Relaxed structures from a DFT study of a Ga vacancy near the interface of pseudomorphic Al0.5Ga0.5N on GaN(0001)

They can include metastable forms and reference structures, such as a clean host or a free molecule. Learned potentials proposed many of the starting structures, and made any amorphous part.

A periodic cell (Al40Ga119N160, charge +3), relaxed in r2SCAN:
319
Lattice="12.7344 0 0 0 11.0283 0 0 0 25.6158" pbc="T T T"
N 0.001 1.835 0.735
N 3.182 1.833 0.69
N 6.367 1.836 0.735
N 9.548 1.835 0.689
N 1.588 4.589 0.687
N 4.775 4.593 0.732
N 7.955 4.592 0.687
N 11.142 4.593 0.732
N 6.364 7.349 0.685
N 9.55 7.35 0.733
N 12.729 7.347 0.688
N 3.185 7.35 0.713
N 1.593 10.106 0.735
N 4.774 10.106 0.687
N 7.96 10.108 0.734
N 11.14 10.106 0.692
Ga 4.77 0.912 1.35
Ga 11.136 0.913 1.348
Ga 3.176 3.67 1.346
Ga 9.544 3.671 1.345
Ga 1.589 6.428 1.337
Ga 7.952 6.427 1.346
Ga 6.362 9.184 1.345
Ga 12.728 9.182 1.346
Ga 1.597 0.919 1.359
Ga 7.965 0.92 1.359
Ga 0.004 3.677 1.358
Ga 6.373 3.677 1.358
Ga 4.776 6.436 1.351
Ga 11.146 6.432 1.357
Ga 3.19 9.185 1.352
Ga 9.556 9.19 1.358
N 1.59 0.917 3.308
N 4.77 0.915 3.303
N 7.957 0.918 3.309
N 11.137 0.916 3.302
N 3.178 3.672 3.3
N 6.365 3.675 3.308
N 9.544 3.672 3.3
N 12.732 3.674 3.308
N 1.587 6.429 3.296
N 4.773 6.432 3.304
N 7.952 6.429 3.3
N 11.14 6.431 3.308
N 3.183 9.187 3.304
N 6.362 9.187 3.3
N 9.549 9.189 3.308
N 12.729 9.186 3.301
Ga 3.179 1.836 3.943
Ga 6.361 1.835 3.941
Ga 9.546 1.837 3.944
Ga 12.728 1.835 3.939
Ga 1.587 4.594 3.941
Ga 4.769 4.593 3.938
Ga 7.954 4.593 3.943
Ga 11.135 4.591 3.938
Ga 3.177 7.349 3.938
Ga 6.361 7.35 3.942
Ga 9.543 7.349 3.939
Ga 12.731 7.349 3.94
Ga 1.587 10.105 3.938
Ga 4.77 10.106 3.943
Ga 7.953 10.106 3.94
Ga 11.138 10.107 3.942
N 3.181 1.835 5.894
N 6.364 1.835 5.894
N 9.548 1.835 5.895
N 12.731 1.834 5.892
N 1.589 4.592 5.893
N 4.772 4.592 5.892
N 7.955 4.592 5.894
N 11.138 4.591 5.891
N 3.18 7.349 5.892
N 6.364 7.349 5.894
N 9.546 7.349 5.892
N 12.732 7.349 5.893
N 1.59 10.106 5.891
N 4.773 10.106 5.895
N 7.955 10.107 5.893
N 11.139 10.106 5.894
Ga 1.591 0.915 6.53
Ga 4.775 0.916 6.532
Ga 7.957 0.916 6.532
Ga 11.142 0.916 6.531
Ga 3.183 3.672 6.529
Ga 6.366 3.673 6.531
Ga 9.549 3.673 6.531
Ga 12.732 3.672 6.528
Ga 1.591 6.429 6.53
Ga 4.774 6.429 6.531
Ga 7.958 6.43 6.53
Ga 11.14 6.429 6.527
Ga 0 9.187 6.527
Ga 3.182 9.186 6.53
Ga 6.367 9.187 6.53
Ga 9.55 9.187 6.53
N 1.588 0.916 8.485
N 4.771 0.917 8.484
N 7.954 0.917 8.486
N 11.138 0.916 8.482
N 3.181 3.67 8.481
N 6.362 3.673 8.486
N 9.545 3.674 8.483
N 12.727 3.67 8.481
N 1.586 6.428 8.482
N 4.77 6.429 8.486
N 7.954 6.429 8.482
N 11.135 6.429 8.48
N 3.18 9.187 8.486
N 6.364 9.188 8.483
N 9.547 9.187 8.484
N 12.73 9.189 8.478
Ga 3.179 1.834 9.119
Ga 6.361 1.836 9.121
Ga 9.547 1.837 9.117
Ga 12.727 1.833 9.119
Ga 1.586 4.587 9.109
Ga 4.768 4.589 9.118
Ga 7.953 4.593 9.119
Ga 11.135 4.591 9.117
Ga 3.176 7.348 9.117
Ga 9.543 7.348 9.117
Ga 6.363 7.35 9.114
Ga 12.725 7.351 9.107
Ga 1.584 10.106 9.116
Ga 4.772 10.108 9.114
Ga 7.954 10.107 9.118
Ga 11.138 10.107 9.115
N 3.181 1.834 11.077
N 6.36 1.837 11.081
N 9.55 1.839 11.07
N 12.729 1.829 11.077
N 1.587 4.58 11.061
N 4.768 4.587 11.078
N 7.953 4.593 11.075
N 11.134 4.59 11.073
N 3.174 7.345 11.079
N 9.54 7.347 11.073
N 6.366 7.352 11.07
N 12.722 7.353 11.058
N 1.585 10.105 11.075
N 4.777 10.109 11.07
N 7.957 10.109 11.076
N 11.143 10.107 11.069
Ga 1.588 0.915 11.703
Ga 4.772 0.916 11.71
Ga 7.959 0.922 11.697
Ga 11.136 0.914 11.709
Ga 3.176 3.67 11.709
Ga 6.363 3.675 11.705
Ga 9.544 3.674 11.711
Ga 12.727 3.669 11.697
Ga 1.567 6.417 11.678
Ga 4.777 6.428 11.686
Ga 7.953 6.429 11.71
Ga 11.134 6.429 11.695
Ga 3.182 9.193 11.685
Ga 6.368 9.189 11.701
Ga 9.552 9.187 11.695
Ga 12.729 9.184 11.704
N 1.521 6.389 13.634
N 11.159 6.446 13.649
N 3.217 9.207 13.65
N 1.621 0.927 13.669
N 4.744 0.896 13.687
N 7.99 0.946 13.654
N 11.108 0.898 13.678
N 0.019 3.681 13.652
N 3.151 3.653 13.688
N 6.387 3.696 13.672
N 9.511 3.661 13.68
N 4.806 6.448 13.652
N 7.919 6.415 13.683
N 6.345 9.177 13.675
N 9.588 9.205 13.65
N 12.707 9.168 13.68
Al 1.575 4.583 14.244
Ga 3.135 7.323 14.157
Al 12.719 7.341 14.242
Al 6.368 7.362 14.236
Al 4.787 10.105 14.235
Ga 7.976 10.119 14.248
Al 11.145 10.109 14.249
Al 3.183 1.83 14.256
Ga 6.368 1.837 14.267
Al 9.553 1.844 14.252
Ga 12.728 1.832 14.267
Ga 4.767 4.596 14.261
Al 7.955 4.597 14.258
Ga 11.137 4.593 14.265
Ga 9.546 7.351 14.264
Ga 1.592 10.1 14.255
N 1.547 4.55 16.14
N 3.123 7.315 16.081
N 12.677 7.328 16.139
N 11.125 10.091 16.15
N 0.036 1.835 16.235
N 3.154 1.806 16.164
N 9.528 1.833 16.151
N 6.388 1.861 16.241
N 7.912 4.581 16.164
N 11.169 4.61 16.23
N 6.32 7.359 16.159
N 9.563 7.37 16.23
N 4.761 10.07 16.159
N 8.025 10.153 16.208
N 4.784 4.652 16.282
N 1.656 10.087 16.271
Al 4.696 6.507 16.623
Al 3.211 9.083 16.619
Al 1.599 0.898 16.773
Ga 4.767 0.903 16.784
Al 7.98 0.943 16.778
Ga 11.134 0.913 16.791
Ga 3.152 3.665 16.775
Al 6.36 3.691 16.779
Ga 9.542 3.681 16.796
Al 12.73 3.667 16.788
Ga 1.548 6.404 16.807
Ga 7.938 6.432 16.787
Al 11.133 6.432 16.791
Ga 6.43 9.225 16.779
Al 9.571 9.194 16.778
Ga 12.723 9.163 16.77
N 4.66 7.475 18.405
N 4.025 8.573 18.403
N 1.618 0.903 18.684
N 8.029 0.985 18.678
N 0.019 3.672 18.688
N 6.386 3.695 18.689
N 1.405 6.314 18.701
N 11.139 6.459 18.689
N 9.618 9.206 18.675
N 12.682 9.152 18.747
N 4.737 0.846 18.758
N 11.106 0.896 18.762
N 3.123 3.598 18.753
N 9.505 3.685 18.761
N 7.864 6.431 18.753
N 6.538 9.291 18.755
Al 3.164 1.759 19.345
Ga 6.408 1.795 19.335
Al 9.562 1.875 19.336
Ga 12.699 1.869 19.345
Al 1.565 4.593 19.34
Al 7.947 4.615 19.342
Ga 11.144 4.613 19.329
Al 12.726 7.317 19.338
Ga 9.549 7.362 19.334
Al 11.11 10.106 19.335
Al 6.463 7.529 19.365
Al 4.976 10.097 19.366
Ga 8.093 10.188 19.355
Ga 4.749 4.225 19.453
Ga 1.28 10.249 19.457
N 3.151 1.808 21.226
N 9.521 1.824 21.225
N 1.548 4.558 21.228
N 7.918 4.578 21.225
N 6.323 7.342 21.209
N 12.684 7.325 21.227
N 4.747 10.078 21.21
N 11.115 10.085 21.224
N 0.034 1.846 21.297
N 6.399 1.853 21.287
N 4.803 4.602 21.29
N 11.171 4.612 21.29
N 9.569 7.372 21.291
N 1.621 10.126 21.297
N 8.012 10.142 21.311
N 3.2 7.359 21.445
Ga 1.586 6.428 21.841
Al 1.597 0.94 21.901
Ga 4.768 0.91 21.881
Al 7.978 0.929 21.886
Ga 11.13 0.911 21.88
Ga 3.133 3.663 21.9
Al 6.398 3.67 21.893
Ga 9.546 3.675 21.873
Al 12.728 3.678 21.875
Al 4.766 6.448 21.855
Ga 7.949 6.427 21.875
Al 11.137 6.429 21.871
Ga 12.699 9.147 21.903
Al 3.196 9.169 21.86
Ga 6.378 9.194 21.894
Al 9.562 9.19 21.885
N 1.627 0.937 23.773
N 4.743 0.896 23.824
N 7.994 0.943 23.77
N 11.106 0.896 23.829
N 3.148 3.65 23.834
N 0.03 3.689 23.764
N 6.401 3.692 23.767
N 9.513 3.656 23.826
N 1.543 6.402 23.828
N 4.823 6.441 23.756
N 7.921 6.413 23.823
N 11.17 6.451 23.762
N 3.219 9.224 23.76
N 6.335 9.17 23.829
N 9.589 9.208 23.77
N 12.7 9.167 23.836
Al 3.182 1.83 24.417
Ga 6.373 1.837 24.408
Al 9.548 1.839 24.41
Ga 12.732 1.84 24.406
Al 1.579 4.591 24.408
Ga 4.78 4.595 24.404
Al 7.957 4.594 24.409
Ga 11.144 4.597 24.399
Ga 3.182 7.348 24.366
Al 6.365 7.346 24.408
Al 12.727 7.339 24.408
Ga 9.554 7.352 24.402
Ga 1.597 10.108 24.407
Al 4.773 10.106 24.411
Ga 7.97 10.114 24.405
Al 11.137 10.107 24.416

A periodic cell (Al40Ga119N160, charge +3), relaxed in r2SCAN:
319
Lattice="12.7344 0 0 0 11.0283 0 0 0 25.6158" pbc="T T T"
N 0.014 1.846 0.728
N 3.19 1.846 0.682
N 6.377 1.846 0.731
N 9.561 1.843 0.686
N 1.6 4.612 0.657
N 4.785 4.609 0.714
N 7.967 4.6 0.685
N 11.155 4.602 0.729
N 0.019 7.352 0.658
N 3.194 7.359 0.705
N 6.371 7.355 0.671
N 9.566 7.36 0.731
N 1.61 10.114 0.713
N 4.778 10.112 0.67
N 7.973 10.117 0.733
N 11.155 10.114 0.684
Ga 4.778 0.92 1.348
Ga 3.186 3.685 1.341
Ga 1.599 6.438 1.348
Ga 7.961 6.436 1.349
Ga 0.009 9.189 1.342
Ga 6.369 9.192 1.344
Ga 1.608 0.926 1.361
Ga 7.974 0.93 1.366
Ga 11.148 0.922 1.354
Ga 0.02 3.689 1.357
Ga 6.379 3.688 1.361
Ga 9.554 3.678 1.355
Ga 4.79 6.445 1.359
Ga 11.164 6.444 1.358
Ga 3.2 9.198 1.359
Ga 9.568 9.2 1.367
N 1.599 0.921 3.306
N 4.778 0.92 3.298
N 7.966 0.925 3.311
N 11.147 0.922 3.303
N 0.01 3.682 3.304
N 3.186 3.681 3.293
N 6.371 3.683 3.307
N 9.555 3.68 3.304
N 1.597 6.436 3.296
N 4.78 6.439 3.304
N 7.962 6.437 3.299
N 11.153 6.439 3.305
N 0.006 9.19 3.294
N 3.191 9.192 3.304
N 6.369 9.193 3.296
N 9.559 9.195 3.311
Ga 0.006 1.842 3.94
Ga 3.189 1.843 3.941
Ga 6.37 1.842 3.94
Ga 9.557 1.842 3.946
Ga 1.599 4.6 3.945
Ga 4.778 4.599 3.941
Ga 7.964 4.6 3.943
Ga 11.149 4.599 3.941
Ga 0.008 7.356 3.945
Ga 3.188 7.355 3.943
Ga 6.372 7.357 3.943
Ga 9.556 7.354 3.94
Ga 1.597 10.11 3.941
Ga 4.781 10.113 3.943
Ga 7.962 10.112 3.94
Ga 11.151 10.112 3.944
N 0.001 1.84 5.897
N 3.185 1.841 5.897
N 6.367 1.839 5.896
N 9.552 1.839 5.901
N 1.593 4.597 5.901
N 4.774 4.596 5.898
N 7.959 4.596 5.898
N 11.144 4.596 5.898
N 0.002 7.353 5.901
N 3.183 7.352 5.899
N 6.367 7.353 5.898
N 9.552 7.352 5.897
N 1.593 10.109 5.898
N 4.775 10.11 5.898
N 7.959 10.11 5.896
N 11.145 10.109 5.899
Ga 1.593 0.92 6.527
Ga 4.776 0.92 6.528
Ga 7.957 0.919 6.529
Ga 11.143 0.92 6.528
Ga 0 3.677 6.53
Ga 3.184 3.676 6.531
Ga 6.367 3.676 6.528
Ga 9.55 3.677 6.528
Ga 1.592 6.434 6.533
Ga 4.775 6.434 6.531
Ga 7.959 6.434 6.527
Ga 11.142 6.434 6.53
Ga 0.001 9.19 6.531
Ga 3.184 9.19 6.531
Ga 6.368 9.191 6.528
Ga 9.55 9.191 6.527
N 1.589 0.917 8.491
N 4.771 0.917 8.49
N 7.953 0.917 8.492
N 11.138 0.917 8.489
N 3.178 3.673 8.496
N 6.362 3.674 8.491
N 9.544 3.675 8.489
N 12.731 3.674 8.497
N 1.587 6.43 8.5
N 4.769 6.432 8.497
N 7.953 6.431 8.488
N 11.138 6.432 8.497
N 3.18 9.186 8.497
N 6.363 9.189 8.488
N 9.544 9.189 8.492
N 12.73 9.187 8.494
Ga 3.181 1.833 9.115
Ga 6.361 1.836 9.117
Ga 9.546 1.837 9.111
Ga 12.729 1.832 9.113
Ga 1.588 4.592 9.119
Ga 4.771 4.591 9.113
Ga 7.953 4.594 9.114
Ga 11.134 4.591 9.112
Ga 3.178 7.349 9.12
Ga 6.365 7.353 9.111
Ga 9.541 7.351 9.114
Ga 12.729 7.351 9.118
Ga 1.586 10.108 9.112
Ga 4.775 10.109 9.112
Ga 7.952 10.107 9.117
Ga 11.136 10.108 9.111
N 3.179 1.83 11.086
N 6.354 1.834 11.088
N 9.542 1.835 11.078
N 12.725 1.826 11.085
N 1.586 4.59 11.101
N 4.766 4.588 11.085
N 7.948 4.594 11.082
N 11.128 4.587 11.083
N 3.17 7.345 11.104
N 9.533 7.347 11.084
N 12.727 7.348 11.099
N 6.36 7.353 11.079
N 1.582 10.105 11.084
N 4.773 10.106 11.079
N 7.944 10.104 11.087
N 11.134 10.106 11.079
Ga 1.585 0.913 11.7
Ga 4.77 0.909 11.714
Ga 7.949 0.916 11.697
Ga 11.127 0.914 11.703
Ga 3.184 3.663 11.703
Ga 6.359 3.672 11.703
Ga 9.533 3.669 11.704
Ga 12.716 3.663 11.687
Ga 1.577 6.425 11.703
Ga 4.778 6.425 11.686
Ga 7.942 6.429 11.711
Ga 11.12 6.425 11.687
Ga 3.18 9.198 11.685
Ga 6.356 9.184 11.716
Ga 9.539 9.187 11.695
Ga 12.723 9.196 11.7
N 1.616 0.92 13.675
N 4.739 0.885 13.7
N 7.975 0.935 13.664
N 11.095 0.897 13.685
N 3.155 3.641 13.695
N 0.008 3.672 13.66
N 6.377 3.693 13.676
N 9.5 3.655 13.685
N 4.804 6.441 13.659
N 7.904 6.412 13.697
N 11.142 6.441 13.659
N 3.209 9.212 13.659
N 6.321 9.163 13.705
N 9.567 9.203 13.663
N 12.694 9.18 13.691
N 1.542 6.404 13.759
Al 9.534 1.836 14.248
Al 1.578 4.534 14.202
Ga 3.215 7.37 14.195
Al 12.673 7.369 14.2
Al 11.121 10.111 14.245
Al 3.182 1.817 14.255
Ga 6.357 1.836 14.27
Ga 12.721 1.814 14.261
Ga 4.768 4.599 14.278
Al 7.942 4.591 14.257
Ga 11.12 4.582 14.254
Al 6.352 7.347 14.274
Ga 9.521 7.351 14.26
Ga 1.593 10.097 14.274
Al 4.768 10.101 14.274
Ga 7.947 10.111 14.263
N 0.031 1.829 16.24
N 3.144 1.802 16.164
N 9.505 1.82 16.154
N 6.375 1.861 16.246
N 1.544 4.536 16.154
N 7.903 4.574 16.163
N 11.159 4.6 16.232
N 6.282 7.325 16.198
N 12.658 7.336 16.151
N 3.183 7.352 16.212
N 9.552 7.364 16.237
N 4.713 10.055 16.198
N 7.977 10.13 16.235
N 11.098 10.085 16.154
N 4.774 4.646 16.281
Ga 1.56 6.415 16.299
N 1.64 10.083 16.278
Al 1.599 0.892 16.791
Ga 4.765 0.894 16.792
Al 7.949 0.928 16.789
Ga 11.114 0.914 16.773
Ga 3.181 3.644 16.773
Al 12.706 3.649 16.769
Al 6.348 3.688 16.799
Ga 9.518 3.667 16.788
Ga 7.918 6.422 16.788
Al 11.103 6.415 16.768
Al 4.715 6.467 16.837
Al 3.189 9.122 16.834
Ga 6.365 9.188 16.803
Al 9.537 9.191 16.782
Ga 12.709 9.199 16.768
N 1.654 0.862 18.698
N 11.088 0.913 18.742
N 7.985 0.968 18.687
N 3.165 3.606 18.741
N 0.012 3.664 18.672
N 6.343 3.746 18.7
N 11.138 6.435 18.671
N 9.589 9.211 18.686
N 12.687 9.196 18.738
N 4.748 0.843 18.756
N 9.496 3.675 18.755
N 7.859 6.419 18.755
N 4.614 6.675 18.832
N 3.321 8.934 18.829
N 6.383 9.193 18.764
Al 3.216 1.752 19.335
Ga 12.726 1.754 19.332
Ga 6.364 1.856 19.335
Al 9.529 1.86 19.331
Al 7.927 4.603 19.337
Ga 11.119 4.581 19.345
Ga 9.466 7.367 19.332
Ga 7.985 10.15 19.34
Al 11.099 10.155 19.327
Al 1.584 4.176 19.431
Ga 4.726 4.637 19.363
N 3.33 7.434 19.389
Al 6.36 7.421 19.37
Al 12.364 7.546 19.428
Ga 1.619 10.026 19.361
Al 4.848 10.073 19.369
N 3.324 7.433 20.964
N 3.162 1.827 21.213
N 9.528 1.829 21.216
N 1.568 4.583 21.194
N 7.932 4.588 21.22
N 12.715 7.336 21.192
N 6.381 7.36 21.232
N 4.79 10.118 21.231
N 11.129 10.095 21.209
N 0.049 1.863 21.276
N 6.411 1.875 21.285
N 4.811 4.629 21.287
N 11.181 4.615 21.285
N 9.607 7.378 21.278
N 1.643 10.127 21.284
N 8.019 10.146 21.291
Ga 1.633 6.456 21.757
Al 4.843 6.453 21.813
Al 3.238 9.238 21.812
Al 1.613 0.932 21.874
Ga 4.796 0.935 21.887
Al 7.978 0.937 21.877
Ga 11.135 0.926 21.881
Ga 3.216 3.664 21.897
Al 6.391 3.689 21.874
Ga 9.538 3.673 21.881
Al 12.72 3.678 21.889
Ga 7.977 6.431 21.888
Al 11.142 6.418 21.89
Ga 0.007 9.224 21.896
Ga 6.402 9.21 21.897
Al 9.572 9.205 21.878
N 1.596 6.435 23.714
N 4.812 6.478 23.697
N 3.24 9.2 23.697
N 1.643 0.943 23.751
N 4.752 0.909 23.822
N 11.123 0.908 23.819
N 8.007 0.953 23.759
N 0.051 3.706 23.753
N 3.161 3.664 23.816
N 6.412 3.711 23.754
N 9.529 3.666 23.822
N 7.941 6.422 23.824
N 11.197 6.46 23.755
N 6.355 9.184 23.827
N 9.605 9.219 23.757
N 12.716 9.178 23.815
Ga 0.021 1.844 24.41
Al 3.192 1.84 24.416
Al 9.558 1.845 24.416
Ga 6.386 1.853 24.411
Al 1.605 4.611 24.386
Ga 4.795 4.619 24.393
Al 7.967 4.601 24.416
Ga 11.157 4.603 24.413
Al 0.021 7.355 24.386
Ga 3.208 7.365 24.387
Al 6.376 7.362 24.399
Ga 9.57 7.368 24.413
Ga 1.623 10.114 24.392
Al 4.788 10.112 24.398
Ga 7.984 10.127 24.413
Al 11.15 10.116 24.417

A periodic cell (Al40Ga119N160, charge +4, net moment 1 μB), relaxed in r2SCAN:
319
Lattice="12.7344 0 0 0 11.0283 0 0 0 25.6158" pbc="T T T"
N 0.004 1.838 0.735
N 3.185 1.835 0.692
N 6.369 1.838 0.736
N 9.551 1.837 0.689
N 1.591 4.592 0.69
N 4.778 4.595 0.735
N 7.957 4.594 0.687
N 11.145 4.595 0.732
N -0.001 7.349 0.69
N 3.187 7.352 0.725
N 6.366 7.351 0.688
N 9.553 7.351 0.733
N 1.596 10.108 0.737
N 4.776 10.107 0.689
N 7.962 10.11 0.734
N 11.143 10.107 0.692
Ga 9.546 3.672 1.35
Ga 1.598 0.922 1.366
Ga 4.772 0.914 1.356
Ga 7.968 0.922 1.363
Ga 11.137 0.915 1.353
Ga 0.005 3.678 1.364
Ga 3.179 3.671 1.354
Ga 6.376 3.678 1.365
Ga 1.588 6.429 1.351
Ga 4.782 6.436 1.363
Ga 7.955 6.428 1.352
Ga 11.148 6.434 1.363
Ga 3.192 9.191 1.364
Ga 6.365 9.186 1.353
Ga 9.558 9.191 1.363
Ga 12.729 9.185 1.354
N 1.592 0.918 3.312
N 4.772 0.915 3.306
N 7.958 0.919 3.311
N 11.138 0.917 3.304
N 0 3.676 3.311
N 3.18 3.673 3.304
N 6.366 3.675 3.311
N 9.546 3.674 3.302
N 1.589 6.431 3.302
N 4.774 6.433 3.31
N 7.954 6.43 3.303
N 11.142 6.433 3.31
N 3.184 9.188 3.31
N 6.363 9.187 3.304
N 9.55 9.19 3.31
N 12.731 9.187 3.304
Ga 3.181 1.836 3.948
Ga 6.363 1.836 3.944
Ga 9.547 1.838 3.946
Ga 12.729 1.836 3.943
Ga 1.588 4.594 3.947
Ga 4.771 4.593 3.944
Ga 7.956 4.594 3.946
Ga 11.136 4.593 3.942
Ga 3.179 7.35 3.945
Ga 6.364 7.351 3.947
Ga 9.545 7.35 3.942
Ga 12.731 7.35 3.946
Ga 1.588 10.107 3.944
Ga 4.772 10.107 3.948
Ga 7.954 10.107 3.943
Ga 11.139 10.108 3.946
N 3.182 1.835 5.898
N 6.364 1.835 5.896
N 9.548 1.835 5.897
N 12.732 1.834 5.895
N 1.59 4.592 5.898
N 4.773 4.592 5.896
N 7.956 4.592 5.896
N 11.139 4.591 5.894
N 3.181 7.349 5.897
N 6.364 7.349 5.898
N 9.547 7.349 5.894
N 12.732 7.349 5.897
N 1.59 10.106 5.895
N 4.773 10.106 5.899
N 7.956 10.106 5.895
N 11.14 10.106 5.896
Ga 1.592 0.915 6.533
Ga 4.776 0.916 6.535
Ga 7.959 0.916 6.534
Ga 11.143 0.916 6.532
Ga 3.185 3.672 6.533
Ga 6.367 3.672 6.534
Ga 9.55 3.673 6.533
Ga 12.733 3.671 6.531
Ga 1.592 6.429 6.534
Ga 4.775 6.429 6.534
Ga 7.959 6.429 6.532
Ga 11.141 6.429 6.53
Ga 0 9.188 6.53
Ga 3.184 9.186 6.534
Ga 6.368 9.187 6.533
Ga 9.55 9.187 6.532
N 1.588 0.915 8.487
N 4.771 0.916 8.487
N 7.953 0.916 8.488
N 11.137 0.915 8.483
N 3.18 3.67 8.485
N 6.362 3.672 8.488
N 9.544 3.673 8.484
N 12.727 3.67 8.484
N 1.586 6.428 8.487
N 4.77 6.428 8.49
N 7.953 6.428 8.484
N 11.134 6.428 8.482
N 3.179 9.186 8.49
N 6.364 9.187 8.485
N 9.546 9.186 8.485
N 12.73 9.188 8.481
Ga 3.178 1.833 9.119
Ga 6.36 1.835 9.121
Ga 9.546 1.836 9.116
Ga 12.726 1.832 9.118
Ga 1.585 4.586 9.11
Ga 4.768 4.588 9.118
Ga 7.952 4.592 9.118
Ga 11.133 4.59 9.115
Ga 3.175 7.347 9.118
Ga 6.363 7.35 9.114
Ga 9.541 7.348 9.116
Ga 12.723 7.351 9.107
Ga 1.583 10.106 9.116
Ga 4.772 10.107 9.115
Ga 7.953 10.107 9.118
Ga 11.137 10.107 9.114
N 3.18 1.831 11.079
N 6.359 1.835 11.082
N 9.548 1.837 11.071
N 12.727 1.827 11.077
N 1.586 4.579 11.065
N 4.766 4.586 11.08
N 7.951 4.592 11.076
N 11.132 4.588 11.073
N 3.172 7.344 11.084
N 9.537 7.346 11.074
N 6.364 7.351 11.072
N 12.72 7.352 11.062
N 1.584 10.104 11.077
N 4.776 10.108 11.073
N 7.954 10.107 11.077
N 11.14 10.106 11.07
Ga 1.586 0.914 11.698
Ga 4.771 0.914 11.707
Ga 7.958 0.92 11.694
Ga 11.134 0.913 11.704
Ga 3.176 3.668 11.703
Ga 6.362 3.673 11.701
Ga 9.541 3.672 11.706
Ga 12.723 3.666 11.69
Ga 1.565 6.416 11.674
Ga 4.777 6.426 11.682
Ga 7.951 6.428 11.706
Ga 11.13 6.427 11.688
Ga 3.181 9.193 11.681
Ga 6.367 9.188 11.699
Ga 9.55 9.186 11.691
Ga 12.726 9.185 11.698
N 0.015 3.678 13.65
N 1.518 6.387 13.64
N 11.153 6.444 13.647
N 9.584 9.203 13.65
N 1.619 0.925 13.669
N 4.743 0.893 13.689
N 7.987 0.944 13.654
N 11.105 0.896 13.677
N 3.15 3.65 13.688
N 6.385 3.693 13.673
N 9.508 3.659 13.678
N 4.803 6.446 13.656
N 7.915 6.414 13.684
N 3.215 9.206 13.654
N 6.343 9.174 13.677
N 12.704 9.168 13.68
Ga 3.136 7.323 14.143
Al 3.182 1.827 14.249
Al 9.55 1.842 14.244
Al 1.572 4.574 14.226
Al 12.709 7.342 14.224
Al 6.366 7.361 14.231
Ga 1.589 10.099 14.245
Al 4.786 10.103 14.231
Ga 7.973 10.118 14.242
Al 11.14 10.108 14.241
Ga 6.367 1.834 14.26
Ga 12.723 1.829 14.256
Ga 4.766 4.592 14.251
Al 7.953 4.595 14.252
Ga 11.131 4.59 14.253
Ga 9.541 7.351 14.255
N 9.526 1.831 16.148
N 1.543 4.544 16.133
N 3.122 7.314 16.083
N 12.669 7.328 16.131
N 11.122 10.09 16.147
N 0.034 1.834 16.23
N 3.152 1.805 16.162
N 6.386 1.858 16.238
N 7.911 4.58 16.161
N 11.165 4.608 16.224
N 6.315 7.357 16.162
N 9.558 7.369 16.227
N 4.758 10.066 16.163
N 8.022 10.151 16.207
N 4.782 4.649 16.282
N 1.652 10.086 16.272
Al 4.698 6.5 16.614
Al 3.207 9.088 16.611
Ga 1.54 6.401 16.711
Al 1.596 0.9 16.763
Ga 4.768 0.902 16.777
Al 7.979 0.941 16.771
Ga 11.13 0.913 16.779
Ga 3.155 3.661 16.761
Al 6.36 3.687 16.77
Ga 9.538 3.678 16.786
Al 12.72 3.661 16.768
Ga 7.936 6.429 16.779
Al 11.121 6.428 16.772
Ga 6.43 9.224 16.773
Al 9.568 9.194 16.77
Ga 12.719 9.168 16.755
N 4.646 7.462 18.418
N 4.009 8.564 18.417
N 1.617 0.913 18.678
N 8.031 0.982 18.673
N 3.129 3.601 18.75
N 0.017 3.684 18.675
N 6.392 3.69 18.683
N 1.33 6.272 18.651
N 7.868 6.43 18.75
N 11.144 6.454 18.677
N 9.62 9.205 18.671
N 12.685 9.157 18.742
N 4.738 0.845 18.754
N 11.107 0.901 18.756
N 9.505 3.685 18.755
N 6.534 9.287 18.752
Al 3.17 1.754 19.34
Ga 6.413 1.792 19.33
Al 9.56 1.874 19.331
Ga 12.694 1.87 19.337
Al 1.567 4.525 19.349
Al 7.949 4.613 19.337
Ga 11.132 4.608 19.328
Ga 9.541 7.364 19.327
Al 12.664 7.352 19.346
Al 11.105 10.116 19.33
Ga 8.091 10.186 19.349
Ga 4.763 4.217 19.447
Al 6.467 7.526 19.359
Al 4.979 10.1 19.361
Ga 1.278 10.265 19.45
N 3.154 1.813 21.221
N 9.524 1.826 21.22
N 1.555 4.562 21.221
N 7.922 4.58 21.221
N 6.329 7.344 21.205
N 12.69 7.331 21.22
N 4.751 10.082 21.206
N 11.12 10.088 21.218
N 0.036 1.852 21.288
N 6.403 1.854 21.282
N 4.807 4.605 21.284
N 11.175 4.615 21.286
N 9.576 7.374 21.283
N 1.625 10.129 21.289
N 8.014 10.142 21.305
N 3.207 7.363 21.509
Ga 4.777 0.919 21.883
Al 7.982 0.93 21.886
Ga 11.13 0.915 21.881
Al 1.598 0.951 21.901
Ga 3.144 3.66 21.908
Al 6.409 3.667 21.894
Ga 9.547 3.674 21.876
Al 12.723 3.675 21.88
Ga 1.542 6.403 21.875
Al 4.823 6.424 21.879
Ga 7.961 6.426 21.877
Al 11.132 6.429 21.876
Al 3.203 9.231 21.884
Ga 6.387 9.198 21.897
Al 9.565 9.193 21.885
Ga 12.699 9.16 21.91
N 1.63 0.938 23.769
N 4.745 0.897 23.822
N 7.997 0.945 23.767
N 11.11 0.899 23.826
N 0.036 3.694 23.762
N 3.151 3.652 23.833
N 6.403 3.696 23.765
N 9.517 3.659 23.823
N 1.554 6.408 23.825
N 4.821 6.446 23.758
N 7.924 6.416 23.82
N 11.177 6.455 23.759
N 3.222 9.22 23.761
N 6.339 9.172 23.827
N 9.594 9.21 23.767
N 12.704 9.17 23.835
Ga 0.001 1.842 24.413
Al 3.186 1.829 24.424
Ga 6.379 1.838 24.414
Al 9.551 1.841 24.415
Al 1.583 4.587 24.421
Ga 4.785 4.591 24.417
Al 7.96 4.596 24.414
Ga 11.146 4.599 24.407
Al 12.725 7.346 24.42
Ga 3.189 7.353 24.401
Al 6.373 7.352 24.418
Ga 9.558 7.356 24.409
Ga 1.595 10.114 24.419
Al 4.782 10.11 24.42
Ga 7.976 10.118 24.41
Al 11.138 10.111 24.421
